Relaxed surfaces of TiTa6W5 (Immm)

Miller indices refer to the conventional cell with roughly a = 4.6 Å, b = 6.5 Å, c = 13.8 Å. A slab's termination, or an adsorbate's site, needn't be the most stable one. Unless it was free, the lattice is the bulk crystal's, which may come from another functional.

A (001) slab (12 Ta, 2 Ti and 10 W atoms), relaxed in r2SCAN with the first 8 atoms held:
24
Lattice="4.5603 0 0 0 6.4699 0 0 0 26.4096" pbc="T T F"
Ta 0 1.634 12.007
W 2.28 3.235 12.02
Ta 0 4.836 12.007
W 2.28 0 12.087
Ti 0 0 14.323
Ta 2.28 1.649 14.323
W 0 3.235 14.323
Ta 2.28 4.821 14.323
Ti 2.28 3.235 7.411
Ta 0 1.533 7.543
Ta 0 4.937 7.543
W 2.28 0 7.572
W 0 3.235 9.691
W 0 0 9.764
Ta 2.28 1.614 9.76
Ta 2.28 4.856 9.76
W 2.28 0 16.577
Ta 0 1.633 16.629
W 2.28 3.235 16.622
Ta 0 4.837 16.629
W 0 0 18.809
Ta 2.28 1.612 18.839
W 0 3.235 18.842
Ta 2.28 4.858 18.839

A (100) slab (30 Ta, 5 Ti and 25 W atoms), relaxed in r2SCAN:
60
Lattice="6.4699 0 0 0 13.7456 0 0 0 24.0206" pbc="T T F"
Ti 0 0 7.394
W 3.235 0 7.545
Ta 1.661 2.356 7.528
Ta 4.809 2.356 7.528
W 0 4.58 7.515
Ta 1.556 6.873 7.485
Ta 4.914 6.873 7.485
W 0 9.165 7.515
Ta 1.661 11.39 7.528
Ta 4.809 11.39 7.528
W 3.235 4.632 7.564
W 3.235 9.114 7.564
Ta 1.643 0 9.708
Ta 4.826 0 9.708
W 0 2.256 9.722
W 3.235 2.306 9.737
Ta 1.602 4.572 9.744
Ta 4.868 4.572 9.744
W 0 6.873 9.723
Ti 3.235 6.873 9.691
Ta 1.602 9.173 9.744
Ta 4.868 9.173 9.744
W 3.235 11.44 9.737
W 0 11.489 9.722
Ti 0 0 12.01
W 3.235 0 12.01
Ta 1.629 2.311 12.01
Ta 4.841 2.311 12.01
W 0 4.576 12.01
W 3.235 4.627 12.01
Ta 1.59 6.873 12.01
Ta 4.88 6.873 12.01
W 3.235 9.119 12.01
W 0 9.17 12.01
Ta 1.629 11.435 12.01
Ta 4.841 11.435 12.01
Ta 1.643 0 14.312
Ta 4.826 0 14.312
W 0 2.256 14.299
W 3.235 2.306 14.284
Ta 1.602 4.572 14.277
Ta 4.868 4.572 14.277
W 0 6.873 14.298
Ti 3.235 6.873 14.33
Ta 1.602 9.173 14.277
Ta 4.868 9.173 14.277
W 3.235 11.44 14.284
W 0 11.489 14.299
W 3.235 0 16.476
Ta 1.661 2.356 16.492
Ta 4.809 2.356 16.492
W 0 4.58 16.506
W 3.235 4.632 16.457
Ta 1.556 6.873 16.536
Ta 4.914 6.873 16.536
W 3.235 9.114 16.457
W 0 9.165 16.506
Ta 1.661 11.39 16.492
Ta 4.809 11.39 16.492
Ti 0 0 16.627

A (123) slab (30 Ta, 5 Ti and 25 W atoms), relaxed in r2SCAN:
60
Lattice="7.9309 0 0 0.0168 11.1823 0 0 0 24.1008" pbc="T T F"
Ti 7.944 11.17 7.437
Ta 0.075 2.816 7.513
Ta 5.243 4.708 7.517
W 5.293 7.468 7.549
Ta 5.239 10.226 7.55
Ta 2.714 0.952 7.559
W 5.357 1.89 7.613
W 2.67 3.721 7.555
W 7.908 5.535 7.607
Ta 2.658 6.515 7.563
Ta 0.034 8.295 7.554
W 2.648 9.323 7.558
W 1.302 1.861 9.733
Ti 6.62 3.722 9.716
Ta 6.625 0.904 9.772
Ta 3.964 2.783 9.774
Ta 1.36 4.652 9.786
W 4.013 5.584 9.788
Ta 6.632 6.523 9.763
W 1.347 7.439 9.773
Ta 3.968 8.389 9.754
W 6.636 9.308 9.751
Ta 1.351 10.238 9.768
W 3.987 11.179 9.77
Ta 2.644 0.931 12.035
W 7.9 5.584 12.038
Ta 0.051 8.391 12.042
Ta 5.335 10.262 12.029
W 0.04 11.172 12.042
W 5.3 1.852 12.05
Ta 0.026 2.773 12.066
W 2.647 3.714 12.059
Ta 5.282 4.624 12.072
Ta 2.636 6.495 12.059
Ti 5.309 7.443 12.05
W 2.717 9.302 12.063
Ta 6.636 0.921 14.327
Ta 3.976 2.8 14.329
W 6.63 3.707 14.331
Ta 1.336 4.648 14.333
W 3.981 5.578 14.35
Ta 6.649 6.497 14.347
W 1.339 7.447 14.327
Ta 3.985 8.363 14.337
W 6.604 9.302 14.313
Ta 1.327 10.234 14.315
W 1.368 1.843 14.368
Ti 3.998 11.164 14.384
W 5.243 1.813 16.488
Ta 7.887 2.752 16.542
W 0.039 5.563 16.543
Ta 2.653 6.591 16.547
Ta 0.028 8.371 16.538
W 2.71 9.351 16.494
W 0.016 11.165 16.545
Ta 2.594 0.888 16.588
Ta 5.378 4.659 16.551
W 5.325 7.418 16.551
Ta 5.374 10.178 16.584
Ti 2.673 3.716 16.663

A (101) slab (36 Ta, 6 Ti and 30 W atoms), relaxed in r2SCAN:
72
Lattice="6.4699 0 0 0 14.4823 0 0 0 27.885" pbc="T T F"
Ti 0 0.009 7.568
W 3.235 0.112 7.734
Ta 1.634 2.183 8.262
Ta 4.836 2.183 8.262
Ta 1.617 9.503 8.362
Ta 4.853 9.503 8.362
W 0 4.292 8.91
W 3.235 11.536 8.921
W 3.235 4.309 8.974
W 0 11.571 8.97
Ta 1.576 6.443 9.537
Ta 4.894 6.443 9.537
Ta 1.638 13.754 9.624
Ta 4.832 13.754 9.624
W 0 1.422 10.346
W 0 8.688 10.291
W 3.235 8.66 10.298
W 3.235 1.461 10.386
Ta 1.602 3.612 11.067
Ta 4.868 3.612 11.067
Ta 1.633 10.832 11.09
Ta 4.837 10.832 11.09
W 0 5.802 11.713
Ti 3.235 5.81 11.711
Ti 0 13.019 11.806
W 3.235 13.033 11.805
Ta 1.631 0.747 12.529
Ta 4.839 0.747 12.529
Ta 1.606 7.989 12.494
Ta 4.864 7.989 12.494
W 0 2.91 13.221
W 3.235 2.953 13.246
W 0 10.178 13.249
W 3.235 10.134 13.252
Ta 1.587 5.105 13.923
Ta 4.882 5.105 13.923
Ta 1.647 12.31 13.962
Ta 4.822 12.31 13.962
W 3.235 7.237 14.636
W 0 7.281 14.633
W 0 14.462 14.639
W 3.235 0.023 14.664
Ta 1.604 2.186 15.356
Ta 4.866 2.186 15.356
Ta 1.629 9.426 15.391
Ta 4.841 9.426 15.391
W 0 4.383 16.08
Ti 3.235 4.397 16.079
Ti 0 11.606 16.174
W 3.235 11.613 16.172
Ta 1.602 6.584 16.795
Ta 4.868 6.584 16.795
Ta 1.633 13.803 16.818
Ta 4.837 13.803 16.818
W 0 1.472 17.499
W 3.235 1.511 17.539
W 3.235 8.727 17.594
W 0 8.755 17.587
Ta 1.597 3.661 18.261
Ta 4.873 3.661 18.261
Ta 1.659 10.973 18.348
Ta 4.811 10.973 18.348
W 3.235 5.844 18.915
W 0 13.106 18.911
W 0 5.88 18.964
W 3.235 13.123 18.975
Ta 1.618 7.912 19.523
Ta 4.851 7.912 19.523
Ta 1.601 0.75 19.622
Ta 4.869 0.75 19.622
W 0 2.821 20.151
Ti 3.235 2.924 20.317
